Relaxed structures from a DFT study of the gas-phase ligand exchange YCl3 + Al(CH3)3 → Y(CH3)Cl2 + Al(CH3)2Cl

They can include metastable forms and fragments. Learned potentials proposed many of the starting structures.

A free molecule (1 C, 2 Cl, 3 H and 1 Y atoms, singlet), relaxed in ωB97X-D3(BJ):
7
pbc="F F F"
Y -0.805 0.181 -0.867
C 0.713 -0.224 0.833
H 0.274 -0.111 1.842
H 1.558 0.493 0.789
H 1.167 -1.232 0.784
Cl -0.392 -0.984 -2.987
Cl -2.515 1.877 -0.395

An intermediate (1 Al, 3 C, 3 Cl, 9 H and 1 Y atoms, singlet), relaxed in ωB97X-D3(BJ):
17
pbc="F F F"
Y -0.982 -2.155 -0.71
Cl -2.051 -0.588 1.003
Cl -0.568 -4.399 0.15
Cl -1.715 -1.947 -3.026
Al -0.107 0.606 0.408
C 0.661 1.206 2.092
H -0.021 1.888 2.626
H 0.875 0.362 2.77
H 1.608 1.751 1.937
C -0.706 1.694 -1.096
H -1.187 1.089 -1.885
H 0.136 2.226 -1.572
H -1.439 2.456 -0.783
C 1.078 -0.921 -0.378
H 1.966 -0.278 -0.255
H 1.349 -1.838 0.186
H 1.102 -1.152 -1.467

The reactants' complex (1 Al, 3 C, 3 Cl, 9 H and 1 Y atoms, singlet), relaxed in ωB97X-D3(BJ):
17
pbc="F F F"
Y -0.832 3.183 0.862
Cl -1.625 3.952 -1.328
Cl -2.51 2.623 2.563
Cl 1.346 4.004 1.633
Al 0.319 -1.107 -0.3
C -1.055 -2.073 -1.272
H -0.809 -3.135 -1.429
H -2.026 -2.024 -0.749
H -1.219 -1.621 -2.267
C -0.148 0.763 0.2
H -0.569 1.228 -0.713
H -0.915 0.663 0.994
H 0.771 1.262 0.559
C 2.051 -1.804 0.229
H 2.735 -1.035 0.623
H 1.932 -2.573 1.012
H 2.553 -2.305 -0.618
